Relaxed structures: Pnma Ir2Si(001) on Pm-3m ThTe(110)

1 cell of Ir2Si(001) on 1 of ThTe(110), with [010] along [001]; the film is strained by +3.5% and −3.1% in the plane and +0.2% along its normal. The learned potential PET-MAD placed the film on the substrate, for up to three pairs of terminations. DFT then relaxed up to 6 Å on each side of the interface, with the rest of the substrate held and the rest of the film rigid, and the same atoms of each slab alone.

The interface (16 Ir, 8 Si, 5 Te and 5 Th atoms), relaxed in r2SCAN+rVV10:
34
Lattice="3.852 0 0 0 5.4475 0 0 0 40.32" pbc="T T F"
Te 1.916 2.73 6.624
Th 3.838 0.008 6.962
Th 3.847 2.727 9.44
Te 1.92 0.001 9.498
Th 0 0 12.177
Te 1.926 2.724 12.177
Te 1.926 0 14.889
Th 0.002 2.734 14.883
Te 1.929 2.623 17.4
Th 0.004 5.394 17.997
Ir 1.93 3.978 19.684
Si 1.93 0.867 20.211
Ir 0.004 2.136 20.579
Ir 0.004 4.961 21.446
Si 1.93 3.68 22.208
Ir 1.93 1.279 22.529
Ir 0.004 3.058 23.583
Si 0.004 0.615 23.838
Ir 1.93 4.737 24.57
Ir 1.931 2.04 25.316
Si 0.004 3.326 26.056
Ir 0.003 0.321 26.302
Ir 1.93 4.011 27.402
Si 1.93 1.004 27.641
Ir 0.003 2.289 28.387
Ir 0.004 5.038 29.108
Si 1.93 3.727 29.854
Ir 1.931 1.279 30.137
Ir 0.004 3.073 31.143
Si 0.005 0.617 31.426
Ir 1.93 4.729 32.223
Ir 1.932 2.127 32.995
Si 0.006 3.514 33.55
Ir 0.004 0.478 33.756

The strained slab of Pnma Ir2Si(001) alone (16 Ir and 8 Si atoms), relaxed in r2SCAN+rVV10:
24
Lattice="3.852 0 0 0 5.4475 0 0 0 26.88" pbc="T T F"
Ir 1.931 3.938 6.509
Si 1.931 0.899 6.681
Ir 0.005 2.209 7.264
Ir 0.004 5.039 8.077
Si 1.93 3.72 8.838
Ir 1.931 1.286 9.109
Ir 0.004 3.068 10.161
Si 0.004 0.629 10.42
Ir 1.93 4.759 11.161
Ir 1.931 2.047 11.906
Si 0.004 3.334 12.646
Ir 0.003 0.329 12.892
Ir 1.93 4.018 13.992
Si 1.93 1.011 14.231
Ir 0.003 2.297 14.977
Ir 0.004 5.045 15.698
Si 1.93 3.735 16.444
Ir 1.931 1.286 16.727
Ir 0.004 3.08 17.733
Si 0.005 0.625 18.016
Ir 1.93 4.737 18.813
Ir 1.932 2.135 19.585
Si 0.006 3.522 20.14
Ir 0.004 0.486 20.346
